Relaxed point defects in PtInSn (F-43m)

Each is one defect in a periodic cell, named by the atoms that it adds and removes. Nearby atoms may have rearranged, and its site needn't be the most stable one. Unless it was free, the lattice is the bulk crystal's, which may come from another functional.

One interstitial H atom (HIn16Pt16Sn16), relaxed in r2SCAN with the lattice free:
49
Lattice="-6.4557 6.4557 6.4024 -6.4471 -6.447 6.4024 6.447 6.4471 6.4024" pbc="T T T"
Pt -3.198 -0.008 3.173
Pt 0.001 3.192 3.184
In -4.751 -1.56 4.821
In -1.603 1.588 4.796
Sn -1.604 4.797 4.8
In 1.605 4.796 4.796
Pt -3.213 3.191 6.407
Pt 0.002 6.405 6.407
Sn -4.842 -1.651 7.975
In -4.838 1.58 7.985
Sn -1.604 1.586 8.011
Sn -4.839 4.806 7.986
In -1.604 4.797 8.016
Sn 1.607 4.797 8.011
In -4.854 8.047 7.982
Sn -1.614 8.032 7.986
In 1.613 8.031 7.985
Pt -9.648 -0.053 9.573
Pt -3.246 -0.056 9.575
Pt -6.45 3.196 9.578
Pt -3.253 6.445 9.573
Pt -0.003 9.643 9.578
Pt 0.001 3.192 9.712
Sn -11.199 1.498 11.221
In -1.694 1.497 11.224
In -8.032 1.576 11.186
Sn -4.859 1.579 11.187
Sn -8.042 4.813 11.187
In -4.868 4.816 11.186
Sn -1.701 4.894 11.221
Sn -4.85 8.042 11.202
In -1.623 8.061 11.186
Sn 1.614 8.052 11.187
Sn -1.62 11.235 11.187
In 1.617 11.225 11.186
H 0.001 3.192 11.315
Pt -9.661 3.192 12.775
Pt -3.239 3.2 12.775
Pt -6.455 6.434 12.809
Pt -0.007 6.432 12.775
Pt -3.241 9.648 12.809
Pt 0.001 12.854 12.775
Sn -1.603 1.588 14.377
In -8.066 4.808 14.388
Sn -4.84 4.807 14.388
In -1.6 4.793 14.385
In -4.849 8.042 14.418
Sn -1.614 8.033 14.388
In -1.615 11.259 14.388
